Relaxed structures: I4/mmm Pt2Si(100) on P63/m Si3N4(10-10)

2 cells of Pt2Si(100) on 2 of Si3N4(10-10), with [001] along [0001]; the film is strained by −2.5% and −3.5% in the plane and +3.9% along its normal. The learned potential PET-MAD placed the film on the substrate, for up to three pairs of terminations. DFT then relaxed up to 6 Å on each side of the interface, with the rest of the substrate held and the rest of the film rigid, and the same atoms of each slab alone.

The interface (48 N, 24 Pt and 48 Si atoms), relaxed in r2SCAN+rVV10:
120
Lattice="5.8054 0 0 0 7.5971 0 0 0 44.8" pbc="T T F"
N 2.179 3.792 7.178
N 5.082 3.792 7.178
N 2.175 6.566 7.296
N 5.078 6.566 7.296
Si 0.724 7.366 7.357
Si 3.627 7.366 7.357
N 0.725 1.39 7.479
N 3.628 1.39 7.479
Si 2.177 2.332 7.884
Si 5.08 2.332 7.884
Si 2.178 5.009 8.251
Si 5.08 5.009 8.251
N 0.726 5.274 9.207
N 3.629 5.274 9.207
N 2.177 2.349 9.64
N 5.08 2.349 9.64
Si 0.726 2.409 10.583
Si 3.629 2.409 10.583
Si 0.724 5.399 10.943
Si 3.627 5.399 10.943
N 2.175 6.233 11.386
N 5.078 6.233 11.386
N 0.725 1.015 11.602
N 3.628 1.015 11.602
N 0.725 3.803 11.607
N 3.628 3.803 11.607
Si 2.177 0.215 12.094
Si 5.08 0.215 12.094
Si 0.726 3.583 13.33
Si 3.628 3.583 13.33
N 2.177 0 13.809
N 5.08 0 13.809
N 2.177 2.776 13.829
N 5.08 2.776 13.829
N 0.726 5.169 14.03
N 3.628 5.169 14.03
Si 2.177 6.005 14.479
Si 5.08 6.005 14.479
Si 2.177 1.377 14.852
Si 5.08 1.377 14.852
N 0.726 1.406 15.801
N 3.628 1.406 15.801
N 2.177 6.191 16.203
N 5.08 6.191 16.203
Si 0.726 6.22 17.151
Si 3.628 6.22 17.151
Si 0.726 1.592 17.524
Si 3.628 1.592 17.524
N 2.177 2.428 17.973
N 5.08 2.428 17.973
N 0.726 0 18.195
N 3.628 0 18.195
N 0.726 4.821 18.174
N 3.628 4.821 18.174
Si 2.177 4.014 18.673
Si 5.08 4.014 18.673
Si 0.726 7.382 19.909
Si 3.628 7.382 19.909
N 2.177 3.799 20.379
N 5.079 3.8 20.381
N 2.176 6.57 20.401
N 5.082 6.571 20.403
N 0.727 1.372 20.602
N 3.63 1.372 20.606
Si 2.177 2.209 21.058
Si 5.082 2.21 21.06
Si 2.176 5.171 21.431
Si 5.083 5.173 21.434
N 0.729 5.194 22.385
N 3.628 5.207 22.37
N 2.184 2.425 22.768
N 5.087 2.43 22.772
Si 3.633 2.449 23.729
Si 0.736 2.455 23.728
Si 0.72 5.32 24.126
Si 3.608 5.324 24.103
N 5.069 6.166 24.531
N 0.786 0.969 24.612
N 3.685 0.958 24.611
N 2.169 6.18 24.556
N 0.662 3.767 24.825
N 3.558 3.776 24.787
Si 5.148 0.176 25.112
Si 2.225 0.184 25.178
Pt 0.269 3.508 26.847
Pt 3.111 3.837 26.855
Pt 2.911 7.584 27.431
Pt 5.691 7.569 27.43
Si 4.352 1.937 27.501
Si 4.68 5.454 27.498
Si 1.595 3.83 28.826
Si 1.539 0.036 29.38
Pt 0.103 2.031 29.385
Pt 3.088 5.613 29.375
Pt 2.985 1.998 29.462
Pt 0.201 5.654 29.482
Pt 2.994 0.011 31.43
Si 4.465 1.965 31.449
Si 4.485 5.703 31.447
Pt 0.14 0.066 31.451
Pt 0.169 3.82 31.489
Pt 2.98 3.841 31.487
Si 1.577 0.039 33.528
Pt 0.091 1.939 33.507
Pt 3.062 1.938 33.507
Si 1.577 3.838 33.528
Pt 0.091 5.737 33.507
Pt 3.062 5.736 33.507
Pt 0.145 0.037 35.528
Pt 3.008 0.038 35.527
Pt 0.145 3.836 35.528
Pt 3.008 3.836 35.527
Si 4.481 1.937 35.658
Si 4.481 5.736 35.658
Si 1.583 0.037 37.644
Pt 0.157 1.935 37.581
Pt 3.012 1.936 37.584
Si 1.583 3.836 37.644
Pt 0.157 5.733 37.581
Pt 3.012 5.734 37.584

The strained slab of I4/mmm Pt2Si(100) alone (24 Pt and 12 Si atoms), relaxed in r2SCAN+rVV10:
36
Lattice="5.8054 0 0 0 7.5971 0 0 0 24" pbc="T T F"
Si 4.54 1.947 6.784
Si 4.54 5.746 6.784
Pt 0.128 0.048 6.932
Pt 3.147 0.048 6.932
Pt 0.128 3.847 6.932
Pt 3.147 3.847 6.932
Si 1.637 0.048 8.855
Pt 0.166 1.947 8.947
Pt 3.107 1.947 8.947
Si 1.637 3.847 8.855
Pt 0.166 5.746 8.947
Pt 3.107 5.746 8.947
Pt 0.217 0.048 10.97
Pt 3.056 0.048 10.97
Si 4.539 1.947 10.962
Pt 0.217 3.847 10.97
Pt 3.056 3.846 10.97
Si 4.539 5.746 10.962
Si 1.636 0.048 13.032
Pt 0.15 1.948 13.01
Pt 3.121 1.947 13.011
Si 1.636 3.847 13.032
Pt 0.15 5.746 13.01
Pt 3.121 5.745 13.011
Pt 0.204 0.047 15.031
Pt 3.067 0.047 15.031
Pt 0.204 3.845 15.031
Pt 3.067 3.846 15.031
Si 4.54 1.947 15.161
Si 4.54 5.745 15.161
Si 1.642 0.047 17.147
Pt 0.216 1.944 17.084
Pt 3.071 1.945 17.088
Si 1.642 3.845 17.147
Pt 0.216 5.742 17.084
Pt 3.071 5.744 17.088
